Relaxed structures: amorphous Al40Hf33Sc27 oxide

A learned potential made each cell by melting and quenching, and DFT then relaxed it at 0 K.

A cell of the glass, with its volume free (Al14Hf12O60Sc10), relaxed in r2SCAN+rVV10:
96
Lattice="10.3768 0 0 0 10.3768 0 0 0 10.3768" pbc="T T T"
Sc 9.305 8.029 0.235
O 8.046 9.77 0.237
Hf 8.409 1.387 0.408
O 7.256 3.24 0.459
O 5.141 5.491 0.487
O 2.139 4.706 0.577
Hf 8.718 4.763 0.583
O 10.105 6.208 0.554
O 0.791 8.634 0.625
Al 0.882 3.489 0.825
O 3.538 10.168 0.935
Hf 1.582 0.096 1.08
O 6.143 0.639 1.115
Sc 1.648 6.774 1.102
Al 6.558 9.204 1.101
O 1.683 2.091 1.431
O 4.727 2.842 1.461
O 7.705 7.924 1.644
Sc 5.832 4.368 2.048
O 10.098 3.826 2.123
Al 4.776 0.362 2.281
O 7.761 5.183 2.264
O 5.3 8.973 2.362
O 8.475 1.664 2.499
Sc 3.135 3.162 2.569
Al 7.269 6.774 2.791
O 2.658 7.456 2.773
O 5.604 6.269 2.999
O 0.22 6.728 3.129
O 1.296 9.758 3.1
O 3.475 1.253 3.163
Al 9.624 2.666 3.527
O 1.864 4.34 3.634
Hf 4.412 7.714 3.668
Al 1.203 8.04 3.715
Al 7.213 1.693 3.822
O 5.86 0.597 3.868
O 6.72 3.415 3.909
Al 0.317 5.176 3.931
O 4.301 3.951 4.089
O 0.511 1.711 4.379
O 9.287 4.189 4.429
O 7.868 6.642 4.395
Hf 2.218 0.625 4.519
Al 7.679 4.838 4.566
O 3.478 9.334 4.806
O 8.493 1.684 5.028
O 9.281 9.414 4.956
O 5.896 8.382 5.134
O 3.968 6.461 5.273
O 1.485 7.768 5.433
Al 9.878 0.588 5.518
Al 5.439 3.534 5.455
Hf 2.869 4.827 5.463
O 0.892 5.252 5.659
Hf 7.95 8.222 5.718
Hf 5.249 0.007 5.787
O 6.624 4.877 6.03
O 3.5 1.066 6.11
O 5.988 1.972 6.101
O 1.213 10.292 6.241
Al 2.451 8.887 6.409
O 9.204 6.844 6.526
O 3.949 3.566 6.569
O 7.073 10.073 6.723
Sc 5.147 7.096 6.769
Sc 7.743 1.83 7.077
Hf 0.757 6.613 7.142
O 9.555 0.893 7.269
O 4.091 8.818 7.252
O 7.004 7.594 7.5
O 8.576 3.569 7.603
O 2.575 5.676 7.586
Sc 8.096 5.615 7.66
Hf 3.208 2.019 7.915
O 1.355 2.777 7.914
O 1.518 8.399 7.918
Al 10.226 3.579 8.263
O 10.148 5.349 8.375
O 5.179 6.017 8.419
Hf 0.384 10.105 8.373
Sc 7.295 9.447 8.638
O 4.689 0.705 8.728
O 9.254 8.753 8.665
O 7.334 1.281 9.036
O 2.19 0.304 9.153
O 4.058 3.282 9.226
Hf 3.508 5.295 9.383
Sc 3.722 9.268 9.383
O 7.71 6.085 9.714
Al 6.019 6.618 9.842
O 5.849 8.428 9.948
O 9.914 3.253 10.039
Sc 5.521 2.091 10.073
O 3.054 7.196 10.054
O 10.246 0.647 10.252

A cell of the glass, with its volume free (Al16Hf12O63Sc10), relaxed in r2SCAN+rVV10:
101
Lattice="10.4091 0 0 0 10.4091 0 0 0 10.4091" pbc="T T T"
Hf 5.915 7.92 0.11
Al 1.223 0.09 0.214
O 6.015 3.933 0.166
Sc 0.248 7.369 0.238
Sc 2.387 3.45 0.281
O 7.386 9.357 0.462
O 4.737 9.599 0.604
Al 3.19 6.31 0.832
O 3.709 2.049 0.92
Sc 7.843 5.009 0.889
O 6.232 1.465 0.961
O 0.671 1.657 0.971
O 0.011 9.334 0.95
Al 9.342 1.83 1.211
O 9.664 5.955 1.259
O 6.922 6.735 1.501
O 1.96 7.362 1.639
O 4.477 7.393 1.701
O 2.311 10.268 1.711
Al 6.905 0.055 1.801
O 3.9 4.876 1.82
Hf 5.274 2.955 1.964
O 8.92 3.369 1.951
O 8.481 0.762 2.338
O 1.701 3.591 2.305
Sc 3.806 9.222 2.392
Sc 10.387 4.681 2.633
Sc 2.075 1.548 2.738
O 6.643 4.361 2.664
Hf 5.52 6.046 2.778
Sc 9.888 9.67 2.907
O 5.809 9.628 2.965
Al 1.688 7.304 3.389
O 3.776 2.767 3.455
O 6.122 1.919 3.603
Al 2.931 4.379 3.652
O 8.22 8.777 3.727
O 1.588 5.623 3.808
O 0.196 8.042 3.805
O 0.626 0.672 3.859
Sc 7.99 2.797 3.858
O 3.064 8.102 4.144
O 9.399 5.521 4.204
O 3.4 0.25 4.253
Al 6.561 8.761 4.262
O 4.417 5.333 4.356
O 6.404 6.972 4.384
O 10.091 3.171 4.464
Hf 4.616 1.681 5.019
Hf 8.965 7.311 4.97
O 8.564 1.08 5.209
Al 10.261 1.555 5.157
O 2.253 3.777 5.291
O 7.339 3.845 5.408
Al 2.927 9.342 5.36
Hf 0.485 4.765 5.631
Hf 5.976 5.405 5.805
O 6.491 9.268 5.899
O 5.019 3.492 6.006
O 0.106 6.722 6.201
O 9.225 8.956 6.309
Al 7.972 10.225 6.336
O 6.031 1.175 6.368
O 1.47 9.394 6.371
O 7.733 6.306 6.515
Al 6.732 2.788 6.698
O 0.513 1.637 6.773
O 3.254 1.834 6.799
O 3.896 9.557 6.878
Hf 3.355 3.886 7.104
O 9.829 4.141 7.264
O 1.904 5.292 7.312
O 4.631 5.831 7.271
Hf 2.063 0.476 7.639
Hf 0.203 8.153 7.6
Al 5.702 10.063 7.587
O 8.025 2.154 7.696
O 6.494 4.124 7.949
Sc 3.763 7.581 8.112
O 7.537 10.107 8.07
Hf 8.351 5.348 8.198
Hf 9.842 2.301 8.455
O 5.425 8.543 8.615
Al 1.03 5.057 8.797
O 10.128 6.221 8.848
O 1.882 8.037 8.796
O 0.354 0.367 8.91
O 5.368 1.026 8.871
O 1.126 3.298 9.108
O 3.84 3.903 9.06
Al 5.351 5.003 9.176
O 9.418 8.449 9.183
Sc 6.881 2.332 9.516
O 6.944 6.156 9.455
Al 8.487 9.876 9.547
O 2.71 0.399 9.552
O 8.645 3.846 9.646
O 4.348 6.473 9.831
O 8.68 1.261 10.06
Al 4.322 0.712 10.249
O 1.855 5.469 10.336

A cell of the glass, with its volume free (Al14Hf13O62Sc10), relaxed in r2SCAN+rVV10:
99
Lattice="10.5029 0 0 0 10.5029 0 0 0 10.5029" pbc="T T T"
O 2.195 9.717 0.024
Sc 7.569 0.077 0.256
O 2.262 2.832 0.435
Hf 0.022 3.055 0.435
Al 2.556 0.953 0.468
Sc 5.951 5.504 0.46
Sc 9.703 6.144 0.6
Al 3.129 4.288 0.944
O 7.225 8.649 0.909
O 6.603 3.559 0.996
Hf 0.513 9.142 1.072
O 0.885 0.956 1.204
O 2.717 5.978 1.197
O 3.906 0.789 1.611
O 7.792 5.728 1.593
O 0.168 4.789 1.743
Sc 5.524 2.157 1.937
O 5.336 6.889 1.9
O 9.537 7.685 1.893
O 7.134 0.825 2.057
O 9.604 2.54 2.295
O 4.058 3.711 2.314
O 1.718 8.083 2.402
Sc 7.99 3.814 2.584
Hf 7.416 7.468 2.591
Hf 3.494 7.084 2.742
O 10.286 9.899 2.997
Al 3.784 0.087 3.204
Hf 0.358 1.249 3.252
Al 0.312 4.536 3.474
O 6.471 3.093 3.642
O 1.57 3.332 3.628
Al 6.993 0.202 3.678
Sc 0.145 7.985 3.773
O 2.286 0.667 3.943
O 5.266 0.747 3.897
Al 3.237 3.918 3.872
O 3.792 8.94 3.854
O 7.448 9.067 3.881
O 9.159 4.348 4.163
O 3.312 5.692 4.208
O 6.463 6.721 4.318
O 8.93 7.09 4.352
O 0.633 5.888 4.638
O 7.542 0.998 5.148
O 3.736 2.695 5.061
O 0.204 1.614 5.246
O 1.425 8.299 5.237
Hf 5.761 2.256 5.392
Al 9.408 5.63 5.361
Al 7.692 7.924 5.391
Al 2.845 9.297 5.398
Al 2.207 1.685 5.539
Al 6.286 5.707 5.673
O 5.924 4.088 6.2
Sc 2.08 6.562 6.157
O 6.367 8.761 6.326
O 2.752 0.236 6.439
O 7.902 6.102 6.388
O 8.9 8.743 6.544
O 3.401 8.27 6.733
O 1.668 2.818 6.836
O 10.042 4.67 6.775
O 5.166 6.361 6.847
Hf 10.076 2.593 6.942
Hf 7.576 10.363 6.919
O 6.029 1.231 7.153
O 9.146 0.829 7.645
O 8.304 3.179 7.81
O 2.887 5.175 7.794
O 1.001 7.038 7.783
Hf 5.191 8.147 7.886
O 4.313 2.86 8.041
Hf 4.928 4.742 8.025
Sc 8.57 5.121 8.163
Sc 10.044 8.305 8.228
O 0.681 9.957 8.285
O 4.66 9.999 8.428
Hf 2.653 9.661 8.465
Al 4.916 1.233 8.605
Hf 2.333 3.182 8.668
O 7.226 9.437 8.81
O 0.448 2.188 8.954
O 6.651 4.701 9.06
O 3.44 7.811 9.127
Al 10.046 0.597 9.16
O 3.063 1.189 9.229
O 8.735 6.956 9.289
Hf 2.138 6.381 9.506
O 5.963 7.071 9.468
Sc 7.485 2.914 9.674
O 1.171 4.59 9.711
Al 7.404 7.995 9.794
O 6.084 1.403 9.98
O 4.145 4.725 10.04
O 9.103 4.28 10.147
O 9.536 9.677 10.174
O 8.942 1.608 10.312
O 0.64 7.452 10.314

A cell of the glass, with its volume free (Al16Hf12O63Sc10), relaxed in r2SCAN+rVV10:
101
Lattice="10.682 0 0 0 10.682 0 0 0 10.682" pbc="T T T"
O 2.079 2.992 0.036
Al 8.478 3.499 0.177
O 4.574 10.573 0.457
O 6.954 0.837 0.716
O 1.876 5.619 0.665
Al 0.555 2.417 0.759
O 5.294 6.478 0.849
O 4.862 3.782 0.943
O 9.548 1.77 1.076
O 10.395 7.228 1.134
Sc 8.474 7.917 1.129
Hf 4.712 8.525 1.121
O 9.089 9.964 1.226
Sc 5.102 1.704 1.438
O 1.172 0.901 1.56
O 6.686 8.981 1.715
O 7.848 3.622 1.815
Sc 2.82 3.761 1.867
Sc 6.484 5.142 1.911
Al 10.325 0.219 2.113
O 0.563 3.551 2.124
Hf 0.568 5.711 2.282
O 3.412 1.918 2.437
O 7.747 6.618 2.5
Hf 7.415 10.63 2.594
O 3.819 9.308 2.794
Hf 2.446 0.196 3.106
Sc 9.335 3.11 3.11
O 0.632 9.782 3.064
O 5.941 1.162 3.192
O 9.671 5.122 3.331
O 9.249 0.826 3.442
O 2.214 5.044 3.36
O 5.766 4.847 3.741
O 0.766 7.125 3.732
Al 8.571 6.28 4.025
O 7.688 2.558 4.545
O 7.177 10.097 4.553
O 2.03 1.419 4.737
O 8.958 7.841 4.805
Hf 0.363 8.821 4.81
Al 5.222 6.128 4.889
O 3.649 6.891 4.864
O 6.06 7.676 4.938
O 10.301 2.958 4.959
O 2.336 9.669 4.974
Al 6.185 1.018 5.098
Hf 1.857 6.078 5.135
Sc 4.202 8.83 5.137
Al 6.59 3.918 5.151
O 7.951 5.17 5.276
O 4.642 0.145 5.461
Al 7.467 8.601 5.461
Hf 9.167 1.324 5.56
O 10.025 10.124 5.917
O 2.628 4.48 6.012
Al 3.018 0.58 6.06
O 5.738 2.562 6.101
Hf 1.36 2.913 6.07
O 0.035 5.467 6.148
O 5.485 5.04 6.198
O 1.092 7.693 6.356
Al 9.158 4.707 6.47
O 7.49 0.787 6.568
O 3.063 2.147 6.93
O 0.074 1.448 7.004
O 8.616 3.141 7.125
Sc 4.22 3.785 7.125
O 4.221 8.513 7.301
O 7.191 8.497 7.257
Al 10.578 6.839 7.485
O 2.335 10.475 7.506
O 0.828 3.656 7.947
O 8.959 5.866 7.85
Hf 6.73 2.03 7.991
O 9.906 8.509 8.006
Hf 0.402 10.235 7.951
Al 5.66 7.973 8.082
Sc 9.966 2.536 8.541
O 6.053 6.355 8.644
Al 8.307 8.811 8.6
O 5.448 0.784 8.74
O 5.665 3.598 8.651
O 3.428 4.904 8.88
O 0.822 6.411 8.939
Sc 3.386 9.539 9.005
Al 7.75 6.062 9.091
O 10.214 0.692 9.426
O 7.809 10.256 9.412
Hf 1.561 4.594 9.55
O 1.365 9.332 9.474
O 8.101 2.258 9.6
O 5.502 8.848 9.631
Hf 5.095 5.033 9.945
O 8.167 7.581 9.864
Al 6.081 10.498 10.059
O 10.221 3.729 10.296
O 7.428 4.891 10.352
Al 8.699 0.667 10.527
Sc 1.255 7.625 10.484
O 3.192 8.099 10.598

A cell of the glass, with its volume free (Al14Hf12O60Sc10), relaxed in r2SCAN+rVV10:
96
Lattice="10.227 0 0 0 10.227 0 0 0 10.227" pbc="T T T"
Hf 7.875 6.165 0.096
Hf 2.814 5.664 0.342
O 6.031 4.853 0.384
O 6.163 9.46 0.352
Sc 0.235 7.779 0.651
O 4.16 7.272 0.773
O 3.258 10.223 0.782
O 6.821 2.034 0.96
O 9.046 0.144 1.123
Hf 0.071 3.953 1.195
Hf 5.105 0.731 1.265
Al 7.762 8.952 1.29
O 1.095 5.982 1.562
O 6.724 7.341 1.588
O 8.518 5.08 1.746
O 3.666 4.56 1.826
Hf 1.4 0.165 1.893
Al 8.084 1.315 2.021
O 1.419 2.606 2.019
Sc 5.755 3.804 2.002
O 9.005 7.625 1.982
O 1.492 8.442 2.167
O 9.082 2.692 2.43
O 4.535 2.172 2.632
Hf 4.875 7.456 2.642
O 7.203 10.149 2.726
O 4.707 9.452 2.836
Al 1.528 6.788 3.14
O 5.897 5.454 3.201
Hf 2.87 3.313 3.276
Hf 7.903 6.487 3.322
O 0.037 0.2 3.443
O 2.508 0.877 3.571
O 3.268 6.929 3.629
O 1.585 4.983 3.766
O 6.882 2.907 3.973
Al 8.559 3.32 3.971
Al 4.025 0.192 4.119
O 6.099 7.458 4.342
O 8.512 8.043 4.382
Al 0.949 1.351 4.55
O 8.962 4.96 4.582
O 0.851 7.663 4.587
Al 9.939 9.114 4.697
Sc 6.919 9.341 4.706
Al 5.32 5.738 4.931
O 5.396 0.823 5.046
O 9.701 2.434 4.996
O 4.317 4.019 5.007
O 1.923 2.78 5.055
Sc 0.693 4.326 5.395
O 3.592 9.276 5.397
Sc 2.645 7.464 5.608
O 0.809 0.067 5.741
Hf 5.8 2.79 5.728
O 6.608 4.998 5.838
O 8.521 9.991 5.756
O 4.244 6.396 6.165
Sc 8.999 1.421 6.67
O 1.636 5.784 6.691
O 6.329 8.907 6.742
O 7.527 2.778 6.818
Hf 8.232 4.899 6.937
Hf 4.6 9.714 7.045
Sc 3.467 4.748 7.078
O 8.883 6.813 7.164
O 10.02 3.991 7.311
O 1.974 8.388 7.268
O 5.088 1.422 7.419
Al 1.227 10.05 7.401
O 5.246 3.788 7.764
Sc 7.996 8.644 7.829
O 0.403 1.41 7.933
O 2.496 3.083 7.879
Hf 0.578 7.024 7.956
O 9.997 9.075 8.012
O 2.789 0.373 8.202
O 7.861 0.714 8.426
Al 3.68 1.948 8.444
Al 0.791 3.146 8.571
O 7.518 4.649 8.765
O 4.269 8.739 8.789
Sc 6.594 2.33 8.897
Al 5.646 5.167 8.906
O 3.884 5.533 8.889
O 6.339 6.884 8.98
Sc 9.552 0.568 9.502
O 9.792 6.163 9.62
O 1.885 7.448 9.614
Al 2.704 9.207 9.585
O 4.714 1.966 9.86
O 9.786 2.681 9.93
O 1.484 4.266 9.879
Al 5.365 8.009 9.913
O 8.369 8.275 9.883
O 1.017 9.792 10.154

A cell of the glass, with its volume free (Al14Hf12O60Sc10), relaxed in r2SCAN+rVV10:
96
Lattice="10.2497 0 0 0 10.2497 0 0 0 10.2497" pbc="T T T"
O 5.578 5.473 0.022
O 8.029 7.193 0.101
O 0.745 7.42 0.1
Al 3.644 1.269 0.238
Al 4.662 9.116 0.18
O 3.279 8.069 0.334
Hf 1.417 5.484 0.451
O 5.85 7.969 0.728
O 2.002 1.116 1.012
O 9.823 1.396 0.998
O 3.765 2.908 1.115
Hf 9.186 3.417 1.279
O 9.157 9 1.253
O 4.556 0.199 1.381
Al 7.428 8.13 1.55
Al 8.184 0.599 1.633
Sc 4.53 6.543 1.576
O 1.04 3.804 1.692
Al 0.19 7.874 1.729
O 2.62 5.95 1.986
O 7.585 2.297 2.07
Al 0.656 0.482 2.219
Al 2.353 2.637 2.278
O 1.282 9.027 2.509
O 6.989 9.713 2.467
O 0.003 6.383 2.603
O 5.74 5.431 2.719
O 8.504 4.586 2.8
O 7.648 7.385 3.131
O 9.288 0.352 3.202
O 4.522 7.984 3.244
Hf 5.208 0.248 3.279
O 1.197 1.702 3.342
Hf 6.746 3.693 3.399
O 5.205 2.227 3.503
Sc 1.548 5.049 3.578
O 2.952 3.616 3.696
Al 8.788 6.158 3.747
Hf 2.631 8.399 3.914
O 3.351 0.111 4.088
Sc 8.006 9.226 4.322
Sc 5.755 6.596 4.446
Sc 9.744 1.87 4.589
O 1.897 6.71 4.558
O 7.779 2.643 4.819
Al 4.264 3.061 4.82
O 6.373 0.078 4.917
O 0.355 3.805 4.916
O 5.278 4.513 4.961
O 7.581 5.501 5.134
O 9.459 7.33 5.053
Al 2.556 0.493 5.649
O 1.597 9.135 5.6
O 6.889 7.975 5.654
O 8.744 0.355 5.772
O 4.434 7.196 5.932
Al 7.144 1.355 6.034
O 0.96 1.344 6.098
O 3.155 2.309 6.054
O 5.568 2.339 6.129
Sc 0.973 6.955 6.361
Hf 1.436 3.42 6.525
O 2.293 5.179 6.514
Sc 6.485 4.134 6.553
Hf 8.269 6.917 6.73
O 3.906 10.104 6.659
Sc 0.016 10.01 6.924
Sc 5.579 8.824 6.991
O 9.854 5.52 7.125
O 7.825 2.756 7.399
Hf 3.76 6.184 7.529
O 6.491 0.496 7.576
O 9.751 8.153 7.567
Hf 4.514 1.462 7.687
O 4.796 4.423 7.737
O 2.2 7.427 7.934
O 7.334 5.531 8.04
O 0.439 3.07 8.228
O 7.335 8.167 8.205
Hf 8.973 4.191 8.419
O 9.21 0.601 8.49
O 5.039 7.453 8.492
Al 7.43 1.489 8.914
O 3.001 2.205 8.953
O 1.143 9.799 8.979
O 4.227 0.02 9.221
O 5.7 2.302 9.267
O 2.859 5.141 9.436
Al 6.521 6.804 9.385
Al 2.013 8.337 9.409
Hf 8.83 8.929 9.365
Sc 0.802 1.43 9.48
Hf 4.535 3.897 9.726
O 8.237 2.901 9.844
O 7.514 0.142 10.21
O 9.768 4.874 10.177
